Relaxed structures: Pm-3m CsPbBr3(110) on Fd-3m Ge(100)

2 cells of CsPbBr3(110) on 6 of Ge(100), with [1-10] along [011]; the film is strained by +2.1% and −3.8% in the plane and +2.2% along its normal. The learned potential PET-MAD placed the film on the substrate, for up to three pairs of terminations. DFT then relaxed up to 6 Å on each side of the interface, with the rest of the substrate held and the rest of the film rigid, and the same atoms of each slab alone.

The interface (30 Br, 10 Cs, 96 Ge, 12 H and 10 Pb atoms), relaxed in r2SCAN+rVV10:
158
Lattice="8.0016 0 0 0 12.0024 0 0 0 57.6" pbc="T T F"
H 1.194 2.016 7.052
H 2.812 2.007 7.057
H 5.195 2.016 7.052
H 6.813 2.007 7.057
H 1.194 6.016 7.052
H 2.812 6.008 7.057
H 5.195 6.016 7.052
H 6.813 6.008 7.057
H 1.194 10.017 7.052
H 2.812 10.009 7.057
H 5.195 10.017 7.052
H 6.813 10.009 7.057
Ge 0.005 2.009 7.997
Ge 4.006 2.009 7.997
Ge 0.005 6.01 7.997
Ge 4.006 6.01 7.997
Ge 0.005 10.011 7.997
Ge 4.006 10.011 7.997
Ge 0.003 0.008 9.374
Ge 4.004 0.008 9.374
Ge 0.003 4.009 9.374
Ge 4.004 4.009 9.374
Ge 0.003 8.01 9.374
Ge 4.004 8.01 9.374
Ge 2.004 0.005 10.783
Ge 6.004 0.005 10.783
Ge 2.004 4.005 10.783
Ge 6.004 4.005 10.783
Ge 2.004 8.006 10.783
Ge 6.004 8.006 10.783
Ge 2.001 2.004 12.204
Ge 6.002 2.004 12.204
Ge 2.001 6.005 12.204
Ge 6.002 6.005 12.204
Ge 2.001 10.006 12.204
Ge 6.002 10.006 12.204
Ge 0 2 13.621
Ge 4.001 2 13.621
Ge 0 6.001 13.621
Ge 4.001 6.001 13.621
Ge 0 10.002 13.621
Ge 4.001 10.002 13.621
Ge 0 0 15.035
Ge 4.001 0 15.035
Ge 0 4.001 15.035
Ge 4.001 4.001 15.035
Ge 0 8.002 15.035
Ge 4.001 8.002 15.035
Ge 2 0 16.45
Ge 6.001 0 16.45
Ge 2 4.001 16.45
Ge 6.001 4.001 16.45
Ge 2 8.002 16.45
Ge 6.001 8.002 16.45
Ge 2 2 17.864
Ge 6.001 2 17.864
Ge 2 6.001 17.864
Ge 6.001 6.001 17.864
Ge 2 10.002 17.864
Ge 6.001 10.002 17.864
Ge 0 2 19.279
Ge 4.001 2 19.279
Ge 0 6.001 19.279
Ge 4.001 6.001 19.279
Ge 0 10.002 19.279
Ge 4.001 10.002 19.279
Ge 0 0 20.693
Ge 4.001 0 20.693
Ge 0 4.001 20.693
Ge 4.001 4.001 20.693
Ge 0 8.002 20.693
Ge 4.001 8.002 20.693
Ge 2 0 22.108
Ge 6.001 0 22.108
Ge 2 4.001 22.108
Ge 6.001 4.001 22.108
Ge 2 8.002 22.108
Ge 6.001 8.002 22.108
Ge 2 2 23.522
Ge 6.001 2 23.522
Ge 2 6.001 23.522
Ge 6.001 6.001 23.522
Ge 2 10.002 23.522
Ge 6.001 10.002 23.522
Ge 0.013 1.998 24.861
Ge 0.001 6.017 24.892
Ge 0.001 9.982 24.892
Ge 3.983 1.998 25.003
Ge 3.993 6.004 25.018
Ge 3.993 9.996 25.018
Ge 0.014 0.002 26.22
Ge 0.015 3.995 26.22
Ge 0 8 26.314
Ge 3.994 3.998 26.474
Ge 3.921 7.999 26.522
Ge 3.994 12.001 26.474
Ge 6.119 0.172 27.736
Ge 6.119 3.823 27.736
Ge 1.888 4.063 27.806
Ge 6.038 7.999 27.821
Ge 1.888 11.933 27.806
Ge 1.843 7.998 27.948
Ge 1.07 1.997 28.872
Ge 6.782 5.892 28.879
Ge 6.781 10.104 28.879
Ge 1.292 5.965 29.314
Ge 1.292 10.031 29.313
Ge 6.562 1.997 29.387
Br 5.513 5.521 31.008
Br 5.515 10.475 31.01
Br 2.226 1.994 31.193
Pb 2.515 5.209 31.852
Pb 2.515 10.786 31.851
Br 2.607 7.997 32.826
Cs 6.088 1.998 32.957
Cs 6.818 7.996 33.042
Br 0.426 4.763 33.927
Br 0.424 11.231 33.924
Br 4.392 4.91 34.752
Br 4.391 11.089 34.753
Cs 2.761 1.998 36.508
Br 6.762 1.998 36.508
Pb 6.762 4.999 36.508
Cs 2.761 8 36.508
Br 6.762 8 36.508
Pb 6.762 11 36.508
Br 0.761 4.999 38.633
Br 4.761 4.999 38.633
Br 0.761 11 38.633
Br 4.761 11 38.633
Br 2.761 1.998 40.759
Cs 6.762 1.998 40.759
Pb 2.761 4.999 40.759
Br 2.761 8 40.759
Cs 6.762 8 40.759
Pb 2.761 11 40.759
Br 0.761 4.999 42.884
Br 4.761 4.999 42.884
Br 0.761 11 42.884
Br 4.761 11 42.884
Cs 2.761 1.998 45.009
Br 6.762 1.998 45.009
Pb 6.762 4.999 45.009
Cs 2.761 8 45.009
Br 6.762 8 45.009
Pb 6.762 11 45.009
Br 4.261 4.993 46.736
Br 4.261 10.994 46.736
Br 0.509 4.998 47.362
Br 0.509 10.999 47.362
Cs 6.752 2.002 48.746
Cs 6.752 8.003 48.746
Br 2.869 1.993 48.945
Br 2.869 7.994 48.945
Pb 3.081 5.001 49.306
Pb 3.081 11.002 49.306
Br 5.606 5.001 50.494
Br 5.606 11.002 50.494

The strained slab of Pm-3m CsPbBr3(110) alone (30 Br, 10 Cs and 10 Pb atoms), relaxed in r2SCAN+rVV10:
50
Lattice="8.0016 0 0 0 12.0024 0 0 0 33.6" pbc="T T F"
Br 5.596 5.009 7.069
Br 5.602 11.014 7.057
Pb 3.08 11.008 8.249
Pb 3.073 5.006 8.258
Br 2.868 1.996 8.63
Br 2.866 8 8.621
Cs 6.75 2.009 8.822
Cs 6.744 8.016 8.817
Br 0.504 5.008 10.203
Br 0.515 11.011 10.208
Br 4.258 4.996 10.83
Br 4.273 10.99 10.816
Cs 2.759 2.001 12.557
Br 6.76 2.001 12.557
Pb 6.76 5.001 12.557
Cs 2.759 8.002 12.557
Br 6.76 8.002 12.557
Pb 6.76 11.003 12.557
Br 0.758 5.001 14.682
Br 4.759 5.001 14.682
Br 0.758 11.003 14.682
Br 4.759 11.003 14.682
Br 2.759 2.001 16.807
Cs 6.76 2.001 16.807
Pb 2.759 5.001 16.807
Br 2.759 8.002 16.807
Cs 6.76 8.002 16.807
Pb 2.759 11.003 16.807
Br 0.758 5.001 18.933
Br 4.759 5.001 18.933
Br 0.758 11.003 18.933
Br 4.759 11.003 18.933
Cs 2.759 2.001 21.058
Br 6.76 2.001 21.058
Pb 6.76 5.001 21.058
Cs 2.759 8.002 21.058
Br 6.76 8.002 21.058
Pb 6.76 11.003 21.058
Br 4.259 4.995 22.784
Br 4.259 10.996 22.784
Br 0.506 5 23.411
Br 0.506 11.002 23.411
Cs 6.75 2.005 24.794
Cs 6.75 8.006 24.794
Br 2.867 1.995 24.994
Br 2.867 7.997 24.994
Pb 3.079 5.004 25.355
Pb 3.079 11.005 25.355
Br 5.604 5.004 26.543
Br 5.604 11.005 26.543
